Relaxed surfaces of Ta3Cd (C2/m)

Miller indices refer to the conventional cell with roughly a = 4.7 Å, b = 3.3 Å, c = 19.4 Å, beta = 91.7°. A slab's termination, or an adsorbate's site, needn't be the most stable one. Unless it was free, the lattice is the bulk crystal's, which may come from another functional.

A (001) slab (2 Cd and 6 Ta atoms), relaxed in RPBE:
8
Lattice="2.9211 0 0 0.9428 2.7648 0 0 0 31.4493" pbc="T T F"
Cd 1.295 0.927 7.416
Ta 3.238 2.317 9.987
Ta 1.307 0.935 12.229
Ta 3.237 2.316 14.562
Ta 1.306 0.935 16.887
Ta 3.236 2.316 19.22
Ta 1.305 0.934 21.462
Cd 3.248 2.324 24.033

A (001) slab with O added as an adsorbate (12 Cd, 1 O and 36 Ta atoms), relaxed in RPBE with the first 24 atoms held:
49
Lattice="-3.9567 5.5296 0 -6.7851 -2.7648 0 0 0 31.4493" pbc="T T F"
Cd -5.49 -1.838 6.166
Cd -7.468 0.927 6.166
Cd -4.547 0.927 6.166
Cd -1.626 0.927 6.166
Cd -6.526 3.691 6.166
Cd -3.604 3.691 6.166
Ta -6.469 -0.448 8.737
Ta -3.547 -0.448 8.737
Ta -8.447 2.317 8.737
Ta -5.526 2.317 8.737
Ta -2.605 2.317 8.737
Ta -4.583 5.081 8.737
Ta -5.478 -1.83 10.979
Ta -7.457 0.935 10.979
Ta -4.535 0.935 10.979
Ta -1.614 0.935 10.979
Ta -6.514 3.7 10.979
Ta -3.593 3.7 10.979
Ta -6.469 -0.449 13.312
Ta -3.548 -0.449 13.312
Ta -8.448 2.316 13.312
Ta -5.527 2.316 13.312
Ta -2.606 2.316 13.312
Ta -4.584 5.081 13.312
Ta -5.478 -1.828 15.65
Ta -3.59 3.701 15.647
Ta -7.456 0.935 15.665
Ta -4.542 0.932 15.661
Ta -1.616 0.934 15.651
Ta -6.519 3.695 15.665
Ta -3.55 -0.456 17.995
Ta -6.47 -0.445 18.001
Ta -8.45 2.312 17.997
Ta -5.539 2.315 17.997
Ta -2.604 2.319 17.963
Ta -4.583 5.079 17.963
Ta -5.488 -1.841 20.221
Ta -4.55 0.923 20.21
Ta -1.603 0.94 20.164
Ta -3.595 3.705 20.177
Ta -7.496 0.911 20.336
Ta -6.527 3.695 20.265
Cd -3.589 -0.415 22.744
Cd -2.652 2.31 22.676
Cd -5.51 2.265 22.8
Cd -4.661 5.002 22.785
Cd -6.536 -0.409 22.882
Cd -8.385 2.283 22.878
O -6.011 -2.222 24.003
